Relaxed structures: In0.125Al0.875Sb/GaSb on GaSb(110)

Each layer is strained to the substrate's lattice, and an alloy is one quasirandom cell.

A superlattice of the two layers (Al28Ga32In4Sb64), relaxed in r2SCAN:
128
Lattice="8.6394 0 0 0 12.218 0 0 0 35.0308" pbc="T T T"
In 0.003 0.018 1.121
Al 4.316 0.009 1.136
Sb 2.158 4.557 1.108
Sb 6.481 4.558 1.138
Al 0 6.105 1.135
Al 4.319 6.098 1.129
Sb 2.241 10.602 1.136
Sb 6.398 10.614 1.117
Al 2.176 3.068 3.317
Sb 4.326 7.601 3.334
Sb 8.634 7.624 3.329
Al 6.468 9.145 3.322
Sb 4.321 1.5 3.354
Sb 0 1.574 3.435
Al 6.464 3.071 3.358
Al 2.172 9.141 3.356
Sb 2.168 4.655 5.436
Al 4.336 6.134 5.54
Al 8.62 6.132 5.538
Sb 6.477 10.629 5.531
Al 4.333 12.187 5.542
Al 8.626 12.181 5.541
Sb 6.467 4.577 5.557
Sb 2.162 10.658 5.557
Sb 8.557 1.495 7.689
In 2.179 3.08 7.733
Al 6.469 9.133 7.748
Sb 4.403 1.422 7.767
Al 6.461 3.071 7.756
Sb 0.001 7.606 7.766
Sb 4.317 7.587 7.764
Al 2.17 9.139 7.756
Sb 6.481 4.55 9.982
Al 4.336 6.117 9.998
Al 8.623 6.122 9.989
Sb 2.241 10.589 9.985
Sb 6.398 10.569 9.986
Al 4.332 12.195 9.996
In 8.63 12.208 10.023
Sb 2.158 4.621 10.057
Sb 4.323 1.502 12.192
Al 2.179 3.073 12.211
Al 6.462 3.077 12.212
Sb 4.331 7.595 12.217
Sb 8.63 7.624 12.191
Al 2.174 9.134 12.207
Al 6.468 9.136 12.205
Sb 0 1.582 12.316
Sb 2.166 4.642 14.342
Sb 6.473 4.567 14.422
Al 4.337 6.13 14.43
Al 8.622 6.128 14.397
Sb 6.479 10.644 14.391
Sb 2.161 10.665 14.396
Al 4.332 12.195 14.388
Al 8.628 12.192 14.43
Sb 4.401 1.43 16.613
Sb 8.557 1.429 16.645
In 2.159 3.058 16.631
Al 6.48 3.053 16.62
Sb 0.001 7.62 16.613
Sb 4.319 7.632 16.631
Al 2.157 9.171 16.61
Al 6.482 9.166 16.619
Sb 6.478 4.59 18.804
Ga 4.335 6.144 18.829
Ga 8.624 6.143 18.822
Sb 2.158 10.689 18.805
Sb 6.481 10.664 18.83
Ga 4.331 12.198 18.823
Ga 8.628 12.198 18.841
Sb 2.16 4.659 18.908
Sb 0 1.541 20.976
Sb 4.32 1.538 20.968
Ga 2.161 3.069 21.01
Ga 6.479 3.07 20.975
Sb 4.326 7.658 20.995
Sb 8.633 7.657 20.992
Ga 2.16 9.178 20.981
Ga 6.479 9.179 21.01
Ga 0.002 0.023 23.144
Ga 4.318 0.023 23.145
Sb 6.479 4.593 23.142
Ga 0.001 6.12 23.149
Ga 4.319 6.121 23.149
Sb 2.159 10.708 23.143
Sb 2.161 4.591 23.169
Sb 6.48 10.717 23.158
Sb 0.001 1.55 25.303
Sb 4.319 1.545 25.314
Ga 2.161 3.074 25.329
Ga 6.478 3.074 25.311
Sb 4.321 7.651 25.308
Sb 8.639 7.651 25.312
Ga 2.16 9.18 25.309
Ga 6.479 9.182 25.315
Ga 0 0.016 27.452
Ga 4.32 0.017 27.477
Sb 2.161 4.602 27.485
Sb 6.479 4.599 27.477
Ga -0.001 6.13 27.482
Ga 4.32 6.132 27.475
Sb 2.159 10.707 27.472
Sb 6.48 10.708 27.476
Sb 0 1.534 29.613
Sb 4.319 1.538 29.644
Ga 2.158 3.065 29.637
Ga 6.481 3.065 29.637
Sb -0.001 7.658 29.644
Sb 4.32 7.668 29.629
Ga 2.157 9.189 29.644
Ga 6.482 9.189 29.643
Ga 0 0.014 31.775
Ga 4.32 0.016 31.812
Sb 2.166 4.608 31.783
Sb 6.473 4.606 31.791
Ga -0.001 6.128 31.804
Ga 4.32 6.127 31.772
Sb 2.16 10.703 31.818
Sb 6.479 10.704 31.814
Sb 0.001 1.611 33.87
Ga 2.178 3.09 33.939
Sb 4.318 1.537 33.978
Ga 6.461 3.089 33.955
Sb -0.001 7.637 33.981
Sb 4.32 7.606 33.955
Ga 2.175 9.144 33.961
Ga 6.465 9.145 33.954
